Relaxed structures from a DFT study of Sc at the Σ11 (113)[1-10] symmetric tilt grain boundary in fcc Rh

They can include metastable forms and reference structures, such as a clean host or a free molecule. Learned potentials proposed many of the starting structures, and made any amorphous part.

A periodic cell (Rh107Sc), relaxed in r2SCAN:
108
Lattice="11.4019 0 0 0 11.4019 0 0 0 11.4019" pbc="T T T"
Rh 3.816 0 0.001
Sc 7.601 0 0
Rh 11.385 -0.001 -0.001
Rh 1.9 1.9 0
Rh 5.683 1.918 0
Rh 9.518 1.917 0
Rh 0.021 3.822 0
Rh 3.778 3.822 0
Rh 7.601 3.784 0.001
Rh 1.9 5.701 0
Rh 5.702 5.7 0
Rh 9.5 5.701 0
Rh 0.021 7.579 0
Rh 3.779 7.579 0
Rh 7.601 7.617 0
Rh 1.9 9.502 0
Rh 5.683 9.484 0
Rh 9.518 9.484 0
Rh 1.899 0 1.899
Rh 5.683 0 1.917
Rh 9.519 -0.001 1.917
Rh 0.001 1.901 1.902
Rh 3.799 1.901 1.901
Rh 7.601 1.917 1.917
Rh 1.9 3.8 1.906
Rh 5.699 3.801 1.902
Rh 9.502 3.801 1.902
Rh -0.001 5.701 1.906
Rh 3.801 5.7 1.906
Rh 7.601 5.701 1.899
Rh 1.9 7.601 1.906
Rh 5.699 7.6 1.902
Rh 9.503 7.6 1.902
Rh 0.001 9.501 1.902
Rh 3.799 9.5 1.902
Rh 7.601 9.483 1.917
Rh 0.021 0 3.823
Rh 3.779 0 3.822
Rh 7.6 0 3.785
Rh 1.9 1.906 3.8
Rh 5.699 1.901 3.802
Rh 9.502 1.901 3.802
Rh 3.801 3.8 3.8
Rh 7.6 3.822 3.823
Rh 11.4 3.799 3.799
Rh 1.899 5.701 3.803
Rh 5.694 5.701 3.8
Rh 9.507 5.7 3.801
Rh 3.801 7.602 3.799
Rh 7.601 7.579 3.823
Rh 11.4 7.602 3.8
Rh 1.9 9.495 3.8
Rh 5.699 9.5 3.802
Rh 9.502 9.501 3.802
Rh 1.9 0 5.701
Rh 5.701 -0.001 5.701
Rh 9.5 0 5.701
Rh -0.001 1.906 5.701
Rh 3.801 1.906 5.701
Rh 7.601 1.899 5.701
Rh 1.9 3.803 5.701
Rh 5.695 3.8 5.701
Rh 9.507 3.8 5.701
Rh 0.002 5.7 5.701
Rh 3.797 5.701 5.701
Rh 7.601 5.701 5.701
Rh 1.9 7.598 5.701
Rh 5.694 7.602 5.701
Rh 9.507 7.601 5.701
Rh -0.001 9.495 5.701
Rh 3.8 9.495 5.701
Rh 7.601 9.502 5.701
Rh 0.021 0 7.58
Rh 3.778 -0.001 7.579
Rh 7.601 0 7.617
Rh 1.9 1.906 7.602
Rh 5.699 1.901 7.6
Rh 9.502 1.902 7.6
Rh 3.801 3.799 7.602
Rh 7.601 3.823 7.579
Rh 11.4 3.799 7.603
Rh 1.9 5.701 7.599
Rh 5.694 5.701 7.601
Rh 9.507 5.7 7.602
Rh 3.802 7.603 7.603
Rh 7.601 7.579 7.579
Rh 11.4 7.602 7.602
Rh 1.899 9.495 7.602
Rh 5.699 9.5 7.6
Rh 9.503 9.5 7.6
Rh 1.9 -0.001 9.503
Rh 5.683 0 9.485
Rh 9.518 0 9.485
Rh 0.001 1.901 9.5
Rh 3.799 1.901 9.5
Rh 7.6 1.918 9.485
Rh 1.9 3.8 9.496
Rh 5.699 3.801 9.5
Rh 9.502 3.801 9.5
Rh 3.8 5.701 9.496
Rh 7.6 5.7 9.503
Rh 11.401 5.701 9.496
Rh 1.9 7.602 9.496
Rh 5.699 7.6 9.501
Rh 9.502 7.6 9.5
Rh 0 9.5 9.501
Rh 3.799 9.5 9.5
Rh 7.601 9.484 9.485

A periodic cell (Rh108Sc), relaxed in r2SCAN:
109
Lattice="11.4019 0 0 0 11.4019 0 0 0 11.4019" pbc="T T T"
Rh 7.611 9.511 1.447
Rh 7.609 1.958 1.827
Rh 7.609 5.654 1.821
Rh 0.058 9.509 1.825
Rh 3.754 9.509 1.821
Rh 1.907 0.021 1.881
Rh 0.017 1.917 1.881
Rh 3.798 1.918 1.882
Rh 1.907 3.808 1.895
Rh 5.693 3.807 1.881
Rh 9.523 3.807 1.881
Rh 0.016 5.698 1.881
Rh 3.798 5.699 1.882
Rh 1.907 7.594 1.881
Rh 5.735 7.633 1.922
Rh 9.484 7.634 1.918
Rh 5.732 11.383 1.919
Rh 9.485 11.384 1.918
Rh 0.06 0.08 3.796
Rh 3.752 0.084 3.795
Rh 7.609 0.428 3.801
Rh 1.906 1.926 3.795
Rh 5.638 1.96 3.796
Rh 9.58 1.959 3.794
Rh 0.026 3.806 3.795
Rh 3.789 3.806 3.796
Rh 7.608 3.808 3.796
Rh 1.906 5.689 3.796
Rh 5.633 5.654 3.796
Rh 9.585 5.651 3.795
Rh 7.612 7.168 3.8
Rh 0.059 7.537 3.796
Rh 3.753 7.533 3.794
Rh 1.908 9.509 3.796
Rh 5.269 9.512 3.801
Sc 7.597 9.495 3.77
Rh 9.931 9.511 3.801
Rh 1.907 0.022 5.71
Rh 0.017 1.917 5.709
Rh 3.798 1.918 5.71
Rh 1.907 3.807 5.696
Rh 5.694 3.807 5.71
Rh 9.523 3.807 5.711
Rh 0.017 5.697 5.709
Rh 3.797 5.698 5.71
Rh 1.907 7.594 5.71
Rh 5.731 7.632 5.671
Rh 9.486 7.63 5.674
Rh 5.727 11.386 5.675
Rh 9.488 11.39 5.674
Rh 7.607 1.96 5.769
Rh 7.608 5.652 5.774
Rh 0.06 9.508 5.769
Rh 3.752 9.508 5.775
Rh 7.61 9.512 6.109
Rh 0.017 0.021 7.606
Rh 3.797 0.021 7.607
Rh 7.609 0.077 7.648
Rh 1.907 1.913 7.601
Rh 5.693 1.917 7.607
Rh 9.522 1.917 7.607
Rh 0.012 3.807 7.6
Rh 3.802 3.808 7.601
Rh 7.607 3.806 7.616
Rh 1.907 5.703 7.6
Rh 5.694 5.698 7.606
Rh 9.522 5.698 7.607
Rh 7.608 7.54 7.646
Rh 0.016 7.596 7.606
Rh 3.798 7.594 7.606
Rh 1.906 9.508 7.616
Rh 5.639 9.509 7.647
Rh 9.578 9.508 7.647
Rh 1.907 0.01 9.497
Rh 5.694 0.021 9.496
Rh 9.523 0.021 9.496
Rh 0.012 1.912 9.497
Rh 3.803 1.912 9.497
Rh 7.609 1.926 9.494
Rh 1.907 3.808 9.497
Rh 5.707 3.808 9.496
Rh 9.51 3.807 9.497
Rh 0.012 5.703 9.496
Rh 3.803 5.704 9.496
Rh 7.608 5.69 9.494
Rh 1.907 7.606 9.496
Rh 5.694 7.594 9.496
Rh 9.523 7.594 9.496
Rh 0.026 9.509 9.495
Rh 3.789 9.508 9.494
Rh 7.608 9.509 9.498
Rh 7.608 0.087 11.341
Rh 7.607 7.53 11.341
Rh 5.63 9.509 11.341
Rh 9.589 9.508 11.34
Rh 0.017 0.021 11.387
Rh 3.797 0.019 11.387
Rh 1.907 1.912 11.393
Rh 5.695 1.918 11.387
Rh 9.522 1.918 11.387
Rh 0.012 3.807 11.392
Rh 3.803 3.808 11.393
Rh 7.609 3.806 11.378
Rh 1.907 5.703 11.393
Rh 5.695 5.698 11.387
Rh 9.523 5.697 11.386
Rh 0.018 7.594 11.387
Rh 3.798 7.595 11.388
Rh 1.906 9.508 11.378

A periodic cell (Rh167Sc), relaxed in r2SCAN with the first 21 atoms held:
168
Lattice="9.4061 4.4566 0 0 8.9132 0 0 0 27.7499" pbc="T T T"
Rh 1.344 3.24 0
Rh 4.031 3.24 0
Rh 6.719 3.24 0
Rh 0 7.696 0
Rh 2.687 7.696 0
Rh 5.375 7.696 0
Rh 8.062 7.696 0
Rh 0 1.211 1.266
Rh 1.344 5.667 1.266
Rh 4.031 5.668 1.266
Rh 6.719 5.668 1.266
Rh 2.687 10.124 1.266
Rh 5.375 10.124 1.266
Rh 8.062 10.124 1.266
Rh 0 1.211 26.484
Rh 1.344 5.667 26.484
Rh 4.031 5.668 26.484
Rh 6.719 5.668 26.484
Rh 2.687 10.124 26.484
Rh 5.375 10.124 26.484
Rh 8.062 10.124 26.484
Rh -0.001 3.649 2.321
Rh 2.686 3.649 2.323
Rh 5.372 3.649 2.321
Rh 1.341 8.106 2.323
Rh 4.03 8.106 2.323
Rh 6.718 8.107 2.324
Rh 8.06 12.563 2.324
Rh 1.343 1.629 3.504
Rh 2.687 6.084 3.505
Rh 5.375 6.084 3.504
Rh 8.062 6.086 3.505
Rh 4.03 10.542 3.503
Rh 6.718 10.543 3.505
Rh 9.405 10.54 3.504
Rh 1.342 4.051 4.642
Rh 4.031 4.051 4.641
Rh 6.72 4.052 4.642
Rh -0.001 8.508 4.64
Rh 2.687 8.508 4.64
Rh 5.374 8.508 4.64
Rh 8.06 8.509 4.642
Rh -0.001 2.028 5.786
Rh 2.686 2.026 5.786
Rh 1.343 6.482 5.785
Rh 4.029 6.482 5.785
Rh 6.716 6.483 5.784
Rh 5.372 10.941 5.786
Rh 8.061 10.94 5.785
Rh -0.001 4.458 6.931
Rh 2.687 4.457 6.931
Rh 5.374 4.458 6.93
Rh 8.063 4.459 6.932
Rh 1.344 8.915 6.928
Rh 4.029 8.915 6.928
Rh 6.717 8.916 6.932
Rh 1.343 2.432 8.078
Rh 4.032 2.432 8.078
Rh 0.001 6.889 8.071
Rh 2.688 6.889 8.077
Rh 5.374 6.89 8.071
Rh 8.06 6.893 8.077
Rh 6.721 11.35 8.077
Rh 1.34 4.863 9.219
Rh 4.034 4.864 9.219
Rh 6.718 4.865 9.222
Rh 9.391 4.865 9.199
Rh 2.687 9.323 9.22
Rh 5.389 9.321 9.199
Rh 8.062 9.321 9.222
Rh -0.001 2.837 10.365
Rh 2.687 2.818 10.372
Rh 5.375 2.837 10.365
Rh 1.345 7.291 10.357
Rh 4.029 7.291 10.358
Rh 6.714 7.292 10.368
Rh 8.066 11.748 10.368
Rh 1.332 0.811 11.523
Rh 2.687 5.228 11.517
Rh 5.385 5.292 11.531
Rh 8.066 5.277 11.542
Rh 4.042 9.724 11.523
Rh 6.715 9.733 11.542
Rh 9.395 9.748 11.53
Rh 1.345 3.261 12.606
Rh 4.027 3.262 12.606
Rh 6.719 3.257 12.607
Rh 0.015 7.724 12.609
Rh 2.686 7.662 12.595
Rh 5.358 7.724 12.609
Rh 8.059 7.714 12.607
Rh 1.336 5.67 13.873
Rh 4.034 5.671 13.873
Rh 6.685 5.678 13.874
Rh 9.356 5.699 13.873
Sc 2.686 10.04 13.874
Rh 8.091 10.134 13.874
Rh 5.42 10.155 13.874
Rh 1.345 3.26 15.144
Rh 4.027 3.261 15.144
Rh 6.718 3.256 15.143
Rh 0.014 7.724 15.141
Rh 5.358 7.723 15.141
Rh 8.059 7.713 15.143
Rh 2.686 7.661 15.156
Rh 1.332 0.811 16.225
Rh 2.688 5.229 16.231
Rh 5.386 5.292 16.218
Rh 8.066 5.277 16.206
Rh 4.043 9.724 16.224
Rh 6.716 9.734 16.206
Rh 9.396 9.749 16.218
Rh 0 2.837 17.384
Rh 2.688 2.818 17.376
Rh 5.375 2.837 17.384
Rh 1.345 7.291 17.391
Rh 4.029 7.29 17.391
Rh 6.715 7.291 17.381
Rh 8.066 11.748 17.381
Rh 1.341 4.861 18.53
Rh 4.034 4.862 18.531
Rh 6.718 4.864 18.527
Rh 2.687 9.321 18.53
Rh 8.063 9.32 18.527
Rh 9.391 4.863 18.551
Rh 5.389 9.32 18.55
Rh 1.343 2.432 19.672
Rh 4.033 2.432 19.671
Rh 0.001 6.889 19.679
Rh 2.688 6.889 19.672
Rh 5.375 6.89 19.678
Rh 8.06 6.893 19.672
Rh 6.721 11.35 19.672
Rh 0 4.457 20.819
Rh 2.687 4.456 20.819
Rh 5.375 4.457 20.819
Rh 8.063 4.458 20.817
Rh 1.345 8.914 20.821
Rh 4.029 8.915 20.821
Rh 6.717 8.915 20.817
Rh -0.001 2.027 21.964
Rh 2.686 2.025 21.963
Rh 1.343 6.481 21.965
Rh 4.029 6.481 21.965
Rh 6.717 6.482 21.966
Rh 5.373 10.94 21.964
Rh 8.061 10.939 21.965
Rh 1.342 4.052 23.107
Rh 4.032 4.052 23.108
Rh 6.72 4.053 23.107
Rh -0.001 8.508 23.11
Rh 2.687 8.508 23.109
Rh 5.374 8.508 23.11
Rh 8.06 8.509 23.107
Rh 1.343 1.628 24.246
Rh 2.687 6.084 24.246
Rh 5.375 6.083 24.246
Rh 8.062 6.086 24.245
Rh 4.03 10.541 24.247
Rh 6.718 10.542 24.245
Rh 9.405 10.54 24.246
Rh -0.001 3.648 25.429
Rh 2.686 3.648 25.427
Rh 5.372 3.648 25.429
Rh 1.341 8.104 25.427
Rh 4.03 8.104 25.427
Rh 6.718 8.105 25.426
Rh 8.06 12.562 25.426

A periodic cell (Rh167Sc), relaxed in r2SCAN with the first 21 atoms held:
168
Lattice="9.4061 4.4566 0 0 8.9132 0 0 0 27.7499" pbc="T T T"
Rh 1.344 3.24 0
Rh 4.031 3.24 0
Rh 6.719 3.24 0
Rh 0 7.696 0
Rh 2.687 7.696 0
Rh 5.375 7.696 0
Rh 8.062 7.696 0
Rh 0 1.211 1.266
Rh 1.344 5.667 1.266
Rh 4.031 5.668 1.266
Rh 6.719 5.668 1.266
Rh 2.687 10.124 1.266
Rh 5.375 10.124 1.266
Rh 8.062 10.124 1.266
Rh 0 1.211 26.484
Rh 1.344 5.667 26.484
Rh 4.031 5.668 26.484
Rh 6.719 5.668 26.484
Rh 2.687 10.124 26.484
Rh 5.375 10.124 26.484
Rh 8.062 10.124 26.484
Rh 2.686 3.651 2.323
Rh 5.373 3.652 2.324
Rh 1.342 8.107 2.325
Rh 4.03 8.107 2.324
Rh 6.718 8.108 2.325
Rh 9.405 8.108 2.324
Rh 8.06 12.563 2.324
Rh 1.343 1.631 3.503
Rh 2.687 6.087 3.505
Rh 5.377 6.088 3.507
Rh 8.061 6.088 3.503
Rh 4.031 10.545 3.503
Rh 6.715 10.545 3.507
Rh 9.405 10.544 3.505
Rh 1.342 4.055 4.643
Rh 4.029 4.056 4.641
Rh 6.718 4.055 4.64
Rh -0.001 8.512 4.641
Rh 2.685 8.512 4.641
Rh 5.373 8.512 4.64
Rh 8.062 8.513 4.641
Rh 0 2.032 5.784
Rh 2.683 2.032 5.785
Rh 1.341 6.488 5.787
Rh 4.028 6.488 5.785
Rh 6.718 6.489 5.789
Rh 5.371 10.945 5.788
Rh 8.061 10.945 5.785
Rh -0.001 4.464 6.935
Rh 2.685 4.464 6.935
Rh 5.375 4.467 6.93
Rh 8.065 4.464 6.927
Rh 1.342 8.922 6.935
Rh 4.026 8.921 6.927
Rh 6.716 8.923 6.93
Rh 1.343 2.446 8.086
Rh 4.045 2.439 8.056
Rh 2.688 6.896 8.076
Rh 5.372 6.896 8.073
Rh 8.046 6.896 8.056
Rh 6.72 11.353 8.073
Rh 9.405 11.352 8.076
Rh 0.003 0.423 9.222
Rh 1.342 4.871 9.244
Rh 4.029 4.875 9.226
Rh 6.719 4.873 9.225
Rh 2.681 9.336 9.222
Rh 5.372 9.33 9.225
Rh 8.061 9.332 9.226
Rh 4.034 7.322 10.346
Rh 8.055 11.778 10.346
Rh 2.69 2.841 10.351
Rh 5.374 2.846 10.356
Rh 1.342 7.275 10.357
Rh 6.716 7.302 10.356
Rh 9.4 7.298 10.351
Rh 1.342 0.803 11.548
Rh 2.699 5.291 11.541
Rh 5.376 5.281 11.545
Rh 8.077 5.292 11.543
Rh 4.013 9.748 11.543
Rh 6.714 9.737 11.545
Rh 9.39 9.748 11.541
Rh 4.069 3.247 12.6
Rh 6.746 3.263 12.604
Rh 2.688 7.715 12.609
Rh 5.342 7.72 12.604
Rh 8.019 7.703 12.6
Rh 9.4 12.171 12.609
Sc 1.341 3.258 12.696
Rh 1.34 5.735 13.898
Rh 4.017 5.667 13.867
Rh 6.706 5.683 13.877
Rh 9.364 5.66 13.883
Rh 2.721 10.118 13.883
Rh 5.38 10.139 13.877
Rh 8.068 10.123 13.867
Rh 4.018 3.256 15.138
Rh 6.721 3.252 15.142
Rh 5.366 7.708 15.142
Rh 8.069 7.712 15.139
Rh 1.34 3.28 15.206
Rh 2.69 7.712 15.158
Rh 9.396 12.169 15.158
Rh 1.342 0.823 16.195
Rh 2.689 5.276 16.211
Rh 5.373 5.274 16.2
Rh 8.061 5.277 16.21
Rh 4.029 9.733 16.21
Rh 6.717 9.73 16.2
Rh 9.401 9.733 16.211
Rh 2.7 2.827 17.414
Rh 5.376 2.839 17.382
Rh 1.341 7.294 17.392
Rh 4.033 7.294 17.392
Rh 6.712 7.296 17.382
Rh 9.388 7.284 17.415
Rh 8.055 11.751 17.392
Rh 1.342 4.866 18.529
Rh 4.032 4.869 18.527
Rh 6.714 4.871 18.529
Rh 9.404 4.864 18.528
Rh 2.685 9.321 18.528
Rh 5.375 9.327 18.529
Rh 8.057 9.326 18.527
Rh 1.342 2.435 19.678
Rh 4.032 2.438 19.672
Rh 2.687 6.893 19.672
Rh 5.374 6.895 19.673
Rh 8.059 6.894 19.672
Rh 9.404 11.35 19.672
Rh 6.717 11.352 19.673
Rh 2.685 4.461 20.819
Rh 5.373 4.462 20.82
Rh 8.059 4.461 20.818
Rh 1.342 8.916 20.818
Rh 4.03 8.918 20.818
Rh 6.716 8.918 20.819
Rh 9.404 8.918 20.819
Rh 2.685 2.028 21.965
Rh 1.341 6.485 21.963
Rh 4.029 6.485 21.963
Rh 6.716 6.486 21.963
Rh 9.403 6.484 21.965
Rh 5.372 10.942 21.963
Rh 8.059 10.941 21.963
Rh 1.342 4.055 23.107
Rh 4.03 4.055 23.107
Rh 6.717 4.055 23.107
Rh 2.686 8.511 23.107
Rh 5.373 8.511 23.107
Rh 8.06 8.511 23.107
Rh 9.404 12.967 23.107
Rh 1.342 1.629 24.245
Rh 2.686 6.086 24.246
Rh 5.372 6.085 24.248
Rh 8.061 6.086 24.246
Rh 4.03 10.543 24.246
Rh 6.718 10.542 24.248
Rh 9.405 10.543 24.246
Rh 2.686 3.649 25.426
Rh 5.373 3.649 25.427
Rh 1.341 8.105 25.426
Rh 4.029 8.106 25.426
Rh 6.716 8.105 25.426
Rh 9.404 8.106 25.426
Rh 8.06 12.562 25.426

A periodic cell (Rh167Sc), relaxed in r2SCAN with the first 21 atoms held:
168
Lattice="9.4061 4.4566 0 0 8.9132 0 0 0 27.7499" pbc="T T T"
Rh 1.344 3.24 0
Rh 4.031 3.24 0
Rh 6.719 3.24 0
Rh 0 7.696 0
Rh 2.687 7.696 0
Rh 5.375 7.696 0
Rh 8.062 7.696 0
Rh 0 1.211 1.266
Rh 1.344 5.667 1.266
Rh 4.031 5.668 1.266
Rh 6.719 5.668 1.266
Rh 2.687 10.124 1.266
Rh 5.375 10.124 1.266
Rh 8.062 10.124 1.266
Rh 0 1.211 26.484
Rh 1.344 5.667 26.484
Rh 4.031 5.668 26.484
Rh 6.719 5.668 26.484
Rh 2.687 10.124 26.484
Rh 5.375 10.124 26.484
Rh 8.062 10.124 26.484
Rh 2.686 3.65 2.324
Rh 5.375 3.652 2.326
Rh 1.342 8.108 2.322
Rh 4.029 8.107 2.322
Rh 6.715 8.108 2.326
Rh 9.404 8.107 2.325
Rh 8.061 12.564 2.322
Rh 1.343 1.631 3.505
Rh 0 6.087 3.504
Rh 2.686 6.087 3.503
Rh 5.373 6.087 3.502
Rh 8.062 6.088 3.504
Rh 4.03 10.545 3.504
Rh 6.718 10.544 3.503
Rh 1.342 4.054 4.643
Rh 4.029 4.055 4.641
Rh 6.719 4.056 4.642
Rh 0 8.511 4.64
Rh 2.684 8.511 4.64
Rh 5.372 8.512 4.642
Rh 8.061 8.512 4.642
Rh 2.685 2.03 5.788
Rh 1.342 6.487 5.79
Rh 4.027 6.488 5.783
Rh 6.715 6.49 5.785
Rh 9.404 6.487 5.788
Rh 5.374 10.947 5.785
Rh 8.062 10.944 5.783
Rh 2.688 4.463 6.933
Rh 5.372 4.465 6.932
Rh 8.045 4.462 6.909
Rh 1.342 8.923 6.933
Rh 4.045 8.919 6.909
Rh 6.718 8.921 6.932
Rh 9.402 8.92 6.933
Rh 1.343 2.438 8.091
Rh 4.033 2.441 8.079
Rh 0 6.903 8.076
Rh 2.687 6.903 8.077
Rh 5.375 6.897 8.084
Rh 8.059 6.898 8.079
Rh 6.717 11.354 8.084
Rh 1.342 4.856 9.214
Rh 4.038 4.895 9.216
Rh 6.719 4.876 9.226
Rh 9.396 4.872 9.207
Rh 2.694 9.329 9.207
Rh 5.371 9.333 9.226
Rh 8.052 9.352 9.216
Rh 5.375 2.844 10.369
Rh 2.699 2.852 10.354
Rh 1.342 7.283 10.364
Rh 4.015 7.312 10.372
Rh 6.714 7.301 10.368
Rh 9.39 7.309 10.355
Rh 8.075 11.769 10.372
Rh 0 5.274 11.549
Rh 2.684 5.274 11.548
Sc 1.341 0.83 11.569
Rh 5.339 5.276 11.555
Rh 8.033 5.271 11.55
Rh 4.056 9.728 11.551
Rh 6.751 9.733 11.555
Rh 4.013 3.238 12.608
Rh 1.341 3.283 12.618
Rh 6.712 3.254 12.612
Rh 2.7 7.693 12.619
Rh 5.377 7.71 12.612
Rh 8.074 7.694 12.608
Rh 9.388 12.15 12.619
Rh 1.34 5.71 13.895
Rh 4.034 5.652 13.901
Rh 6.718 5.681 13.882
Rh 9.392 5.699 13.92
Rh 5.368 10.137 13.882
Rh 8.051 10.108 13.901
Rh 2.693 10.156 13.92
Rh 4.034 3.26 15.147
Rh 6.717 3.254 15.145
Rh 2.688 7.72 15.144
Rh 5.369 7.71 15.144
Rh 8.053 7.716 15.147
Rh 9.399 12.176 15.144
Rh 1.34 3.251 15.152
Rh 1.342 0.819 16.21
Rh -0.001 5.276 16.206
Rh 2.685 5.276 16.206
Rh 5.373 5.273 16.212
Rh 8.05 5.27 16.229
Rh 4.041 9.726 16.229
Rh 6.717 9.73 16.212
Rh 2.687 2.836 17.392
Rh 5.375 2.839 17.391
Rh 1.342 7.291 17.388
Rh 4.029 7.291 17.391
Rh 6.714 7.296 17.391
Rh 9.403 7.293 17.392
Rh 8.06 11.747 17.39
Rh 1.342 4.869 18.529
Rh 4.028 4.869 18.53
Rh 6.717 4.87 18.528
Rh 9.405 4.867 18.531
Rh 2.685 9.323 18.531
Rh 5.372 9.326 18.528
Rh 8.062 9.325 18.53
Rh 1.343 2.438 19.672
Rh 4.03 2.438 19.673
Rh 0 6.895 19.674
Rh 2.686 6.895 19.674
Rh 5.373 6.895 19.674
Rh 8.062 6.894 19.674
Rh 6.718 11.352 19.674
Rh 2.687 4.461 20.819
Rh 5.374 4.462 20.817
Rh 8.061 4.461 20.821
Rh 1.342 8.918 20.82
Rh 4.029 8.918 20.821
Rh 6.716 8.919 20.817
Rh 9.404 8.918 20.818
Rh 2.685 2.029 21.963
Rh 1.341 6.485 21.963
Rh 4.029 6.484 21.963
Rh 6.716 6.486 21.963
Rh 9.403 6.485 21.963
Rh 5.372 10.942 21.964
Rh 8.06 10.941 21.963
Rh 1.342 4.055 23.108
Rh 4.028 4.054 23.109
Rh 6.716 4.055 23.107
Rh 2.686 8.511 23.108
Rh 5.374 8.512 23.107
Rh 8.062 8.511 23.109
Rh 9.404 12.967 23.109
Rh 1.342 1.63 24.246
Rh 2.686 6.086 24.246
Rh 5.373 6.087 24.245
Rh 8.061 6.086 24.246
Rh 4.03 10.542 24.246
Rh 6.718 10.543 24.245
Rh 9.405 10.543 24.247
Rh 2.686 3.649 25.427
Rh 5.373 3.649 25.427
Rh 1.341 8.106 25.427
Rh 4.029 8.106 25.427
Rh 6.716 8.105 25.427
Rh 9.404 8.105 25.427
Rh 8.06 12.562 25.427

A periodic cell (Rh167Sc), relaxed in r2SCAN with the first 21 atoms held:
168
Lattice="9.4061 4.4566 0 0 8.9132 0 0 0 27.7499" pbc="T T T"
Rh 1.344 3.24 0
Rh 4.031 3.24 0
Rh 6.719 3.24 0
Rh 0 7.696 0
Rh 2.687 7.696 0
Rh 5.375 7.696 0
Rh 8.062 7.696 0
Rh 0 1.211 1.266
Rh 1.344 5.667 1.266
Rh 4.031 5.668 1.266
Rh 6.719 5.668 1.266
Rh 2.687 10.124 1.266
Rh 5.375 10.124 1.266
Rh 8.062 10.124 1.266
Rh 0 1.211 26.484
Rh 1.344 5.667 26.484
Rh 4.031 5.668 26.484
Rh 6.719 5.668 26.484
Rh 2.687 10.124 26.484
Rh 5.375 10.124 26.484
Rh 8.062 10.124 26.484
Rh 2.686 3.651 2.324
Rh 5.373 3.652 2.323
Rh 1.343 8.107 2.323
Rh 4.028 8.107 2.323
Rh 6.716 8.107 2.321
Rh 9.405 8.109 2.323
Rh 8.061 12.563 2.321
Rh 1.344 1.632 3.502
Rh -0.001 6.088 3.504
Rh 2.687 6.087 3.505
Rh 5.374 6.088 3.504
Rh 8.064 6.088 3.505
Rh 4.029 10.545 3.502
Rh 6.715 10.545 3.505
Rh 1.342 4.055 4.645
Rh 4.03 4.055 4.645
Rh 6.719 4.058 4.641
Rh 0.002 8.512 4.638
Rh 2.686 8.512 4.646
Rh 5.371 8.512 4.638
Rh 8.059 8.515 4.641
Rh 2.685 2.036 5.786
Rh 1.339 6.488 5.787
Rh 4.031 6.487 5.787
Rh 6.715 6.488 5.786
Rh 9.39 6.487 5.764
Rh 5.386 10.944 5.764
Rh 8.061 10.945 5.786
Rh 2.686 4.461 6.95
Rh 5.375 4.468 6.936
Rh 8.062 4.467 6.938
Rh 1.345 8.928 6.933
Rh 4.027 8.928 6.933
Rh 6.716 8.923 6.938
Rh 9.403 8.925 6.936
Rh 1.33 2.438 8.063
Rh 4.043 2.437 8.064
Rh 2.687 6.872 8.069
Rh 5.383 6.924 8.069
Rh 8.062 6.902 8.078
Rh 6.717 11.358 8.078
Rh 9.396 11.381 8.068
Rh 0.013 0.433 9.234
Rh 1.333 4.888 9.222
Rh 4.039 4.887 9.221
Rh 6.719 4.878 9.228
Rh 2.686 9.308 9.225
Rh 5.359 9.347 9.234
Rh 8.058 9.335 9.228
Sc 2.686 2.844 10.379
Rh 5.399 2.842 10.367
Rh 1.344 7.298 10.372
Rh 4.027 7.298 10.372
Rh 6.684 7.298 10.368
Rh 9.377 7.299 10.367
Rh 8.093 11.754 10.368
Rh 0.009 5.257 11.544
Rh 5.362 5.257 11.544
Rh 1.329 0.81 11.573
Rh 2.685 5.293 11.575
Rh 8.06 5.271 11.551
Rh 4.043 9.724 11.573
Rh 6.718 9.727 11.551
Rh 1.31 3.271 12.641
Rh 4.06 3.272 12.641
Rh 6.725 3.252 12.613
Rh 2.685 7.745 12.631
Rh 5.379 7.684 12.625
Rh 8.05 7.709 12.613
Rh 9.396 12.141 12.625
Rh 1.341 5.681 13.885
Rh 4.027 5.681 13.886
Rh 6.709 5.684 13.877
Rh 9.396 5.683 13.885
Rh 2.684 10.147 13.861
Rh 5.377 10.139 13.886
Rh 8.063 10.141 13.876
Rh 6.714 3.254 15.15
Rh 8.06 7.711 15.15
Rh 1.346 3.247 15.172
Rh 4.022 3.247 15.171
Rh 2.684 7.706 15.153
Rh 5.373 7.712 15.153
Rh 9.402 12.168 15.153
Rh 1.34 0.815 16.209
Rh 2.686 5.274 16.211
Rh 5.375 5.272 16.212
Rh 8.058 5.271 16.206
Rh 4.032 9.729 16.209
Rh 6.719 9.728 16.206
Rh 9.403 9.728 16.211
Rh 2.685 2.837 17.397
Rh 5.376 2.834 17.393
Rh 1.341 7.293 17.389
Rh 4.029 7.293 17.389
Rh 6.717 7.292 17.391
Rh 9.4 7.291 17.393
Rh 8.059 11.748 17.391
Rh 1.34 4.868 18.531
Rh 4.03 4.868 18.531
Rh 6.717 4.866 18.53
Rh 9.403 4.867 18.529
Rh 2.686 9.323 18.528
Rh 5.373 9.323 18.529
Rh 8.06 9.323 18.53
Rh 1.343 2.437 19.672
Rh 4.029 2.437 19.672
Rh 2.686 6.894 19.673
Rh 5.374 6.894 19.673
Rh 8.061 6.893 19.675
Rh 6.718 11.349 19.675
Rh 9.404 11.35 19.674
Rh 2.686 4.461 20.818
Rh 5.373 4.46 20.819
Rh 8.061 4.461 20.818
Rh 1.342 8.918 20.818
Rh 4.029 8.918 20.818
Rh 6.716 8.918 20.818
Rh 9.404 8.917 20.819
Rh 2.685 2.028 21.963
Rh 1.341 6.485 21.963
Rh 4.029 6.485 21.963
Rh 6.716 6.484 21.964
Rh 9.403 6.484 21.965
Rh 5.373 10.941 21.965
Rh 8.06 10.941 21.964
Rh 1.342 4.054 23.107
Rh 4.029 4.054 23.108
Rh 6.717 4.054 23.108
Rh 2.686 8.511 23.107
Rh 5.373 8.511 23.108
Rh 8.061 8.511 23.108
Rh 9.404 12.967 23.107
Rh 1.342 1.629 24.246
Rh 2.686 6.086 24.246
Rh 5.373 6.086 24.246
Rh 8.061 6.086 24.246
Rh 4.03 10.542 24.246
Rh 6.718 10.543 24.246
Rh 9.405 10.543 24.246
Rh 2.685 3.648 25.426
Rh 5.372 3.649 25.427
Rh 1.342 8.106 25.426
Rh 4.029 8.106 25.426
Rh 6.716 8.105 25.427
Rh 9.404 8.105 25.427
Rh 8.06 12.562 25.428
